Relaxed structures: GeClBr

Hydrostatic pressure was applied to GeClBr. The atoms and the lattice relaxed at each pressure.

GeClBr (C2/m), at 1 GPa, relaxed in r2SCAN+rVV10 (our DFT code):
{"group": "C2/m", "cell": {"a": 11.809, "b": 3.868, "c": 7.224, "beta": 100.28}, "sites": [["Br", "4i", 0.1099, 0.5, 0.3385], ["Cl", "4i", 0.1285, 0, 0.9256], ["Ge", "4i", 0.2421, 0, 0.2326]]}

GeClBr (C2/m), at 1 GPa, relaxed in rVV10 (our DFT code):
{"group": "C2/m", "cell": {"a": 12.066, "b": 3.967, "c": 6.919, "beta": 101.16}, "sites": [["Br", "4i", 0.1103, 0.5, 0.354], ["Cl", "4i", 0.1252, 0, 0.8912], ["Ge", "4i", 0.2472, 0, 0.2414]]}

GeClBr (C2/m), at 1 GPa, relaxed in LDA (GPAW):
{"group": "C2/m", "cell": {"a": 11.66, "b": 3.828, "c": 6.73, "beta": 100.86}, "sites": [["Br", "4i", 0.1111, 0.5, 0.3517], ["Cl", "4i", 0.1251, 0, 0.8973], ["Ge", "4i", 0.2485, 0.5, 0.7568]]}

GeClBr (C2/m), at 2 GPa, relaxed in rVV10 (our DFT code):
{"group": "C2/m", "cell": {"a": 11.907, "b": 3.932, "c": 6.842, "beta": 101.26}, "sites": [["Br", "4i", 0.1089, 0.5, 0.3547], ["Cl", "4i", 0.1227, 0, 0.8882], ["Ge", "4i", 0.2496, 0, 0.2435]]}

GeClBr (C2/m), at 2 GPa, relaxed in LDA (GPAW):
{"group": "C2/m", "cell": {"a": 11.514, "b": 3.799, "c": 6.665, "beta": 100.99}, "sites": [["Br", "4i", 0.1092, 0.5, 0.352], ["Cl", "4i", 0.123, 0, 0.8949], ["Ge", "4i", 0.2472, 0.5, 0.7554]]}

GeClBr (C2/m), at 4 GPa, relaxed in rVV10 (our DFT code):
{"group": "C2/m", "cell": {"a": 11.699, "b": 3.869, "c": 6.723, "beta": 101.26}, "sites": [["Br", "4i", 0.1068, 0.5, 0.3549], ["Cl", "4i", 0.1191, 0, 0.8858], ["Ge", "4i", 0.2476, 0.5, 0.7542]]}

GeClBr (C2/m), at 4 GPa, relaxed in LDA (GPAW):
{"group": "C2/m", "cell": {"a": 11.303, "b": 3.747, "c": 6.57, "beta": 101.05}, "sites": [["Br", "4i", 0.1066, 0.5, 0.3516], ["Cl", "4i", 0.1199, 0, 0.8936], ["Ge", "4i", 0.2452, 0.5, 0.7534]]}
